Relaxed surfaces of SnCaF6 (R-3)

Miller indices refer to the conventional cell with roughly a = 5.5 Å, c = 14.7 Å. A slab's termination, or an adsorbate's site, needn't be the most stable one. Unless it was free, the lattice is the bulk crystal's, which may come from another functional.

A (01-12) slab (3 Ca, 18 F and 3 Sn atoms), relaxed in r2SCAN+rVV10:
24
Lattice="5.4483 0 0 0 5.916 0 0 0 26.7223" pbc="T T F"
F 4.755 0.722 7.623
F 1.096 2.527 8.915
F 1.639 5.694 8.954
Sn 0.054 0.892 9.372
Ca 2.775 3.87 9.486
F 3.983 2.062 9.916
F 4.539 5.157 9.936
F 0.705 1.083 11.233
F 2.015 4.107 11.534
F 3.673 0.041 12.86
F 4.291 3.225 12.855
Ca 0 1.348 13.361
Sn 2.724 4.306 13.361
F 1.775 2.654 13.862
F 1.157 5.386 13.867
F 3.433 4.504 15.189
F 4.744 1.612 15.49
F 1.465 0.634 16.806
F 0.909 3.454 16.786
Ca 2.673 4.741 17.237
Sn 5.394 1.803 17.35
F 4.353 0.168 17.807
F 3.809 2.917 17.769
F 0.693 1.973 19.1

A (0001) slab (6 Ca, 36 F and 6 Sn atoms), relaxed in r2SCAN+rVV10 with the first 18 atoms held:
48
Lattice="5.4483 0 0 0 9.4368 0 0 0 30.0513" pbc="T T F"
Ca 0 3.146 12.52
Ca 2.724 7.864 12.52
F 4.757 1.46 13.863
F 1.805 3.389 13.863
F 4.335 4.587 13.863
F 2.033 6.179 13.863
F 4.529 8.108 13.863
F 1.611 9.305 13.863
Sn 0 0 15.026
Sn 2.724 4.718 15.026
F 3.838 0.131 16.188
F 0.919 1.329 16.188
F 3.416 3.258 16.188
F 1.114 4.85 16.188
F 3.643 6.047 16.188
F 0.691 7.976 16.188
Ca 2.724 1.573 17.531
Ca 0 6.291 17.531
F 1.825 0.5 8.832
F 4.642 7.209 9.049
F 4.303 1.618 9.054
F 1.594 6.028 9.079
F 1.835 3.322 9.36
Ca 5.364 9.195 9.647
Sn 2.65 1.789 10.1
F 4.682 4.198 10.056
Sn 0.11 5.91 10.264
F 3.426 0.04 10.944
F 0.916 7.719 11.07
F 0.944 1.382 11.157
F 4.087 6.442 11.5
F 3.391 2.572 11.717
F 1.061 5.008 11.732
F 4.387 4.429 18.319
F 2.057 6.865 18.335
F 1.361 2.994 18.551
F 4.505 8.055 18.895
F 4.532 1.717 18.982
F 2.023 9.397 19.107
Sn 5.339 3.526 19.787
F 0.766 5.239 19.995
Sn 2.798 7.648 19.951
Ca 0.085 0.242 20.404
F 3.613 6.115 20.691
F 0.807 2.227 21.003
F 3.854 3.409 20.972
F 1.146 7.819 20.997
F 3.623 8.937 21.219

A (01-12) slab (5 Ca, 30 F and 5 Sn atoms), relaxed in r2SCAN+rVV10 with the first 14 atoms held:
40
Lattice="5.4483 0 0 0 5.916 0 0 0 34.7146" pbc="T T F"
F 1.805 2.614 13.869
F 1.114 5.36 13.868
F 3.416 4.514 15.216
F 4.757 1.589 15.502
F 0.919 3.488 16.85
F 1.611 0.742 16.851
Sn 0 1.797 17.357
Ca 2.724 4.755 17.357
F 4.529 0.106 17.865
F 3.838 2.851 17.864
F 0.691 2.005 19.212
F 2.033 4.996 19.498
F 3.643 0.979 20.846
F 4.335 4.149 20.847
F 4.756 0.731 7.625
F 1.096 2.531 8.925
F 1.638 5.695 8.962
Sn 0.054 0.896 9.374
Ca 2.772 3.874 9.512
F 3.986 2.065 9.927
F 4.538 5.162 9.942
F 0.706 1.082 11.235
F 2.016 4.096 11.562
F 3.646 0.047 12.887
F 4.298 3.24 12.889
Ca 5.442 1.344 13.353
Sn 2.713 4.301 13.395
Sn 2.736 5.208 21.32
Ca 0.006 2.25 21.362
F 1.15 0.354 21.826
F 1.803 3.546 21.827
F 3.432 5.413 23.153
F 4.742 2.512 23.479
F 1.463 1.528 24.788
F 0.911 4.347 24.773
Ca 2.677 5.635 25.203
Sn 5.395 2.697 25.34
F 4.352 1.062 25.789
F 3.81 3.815 25.753
F 0.693 2.862 27.09
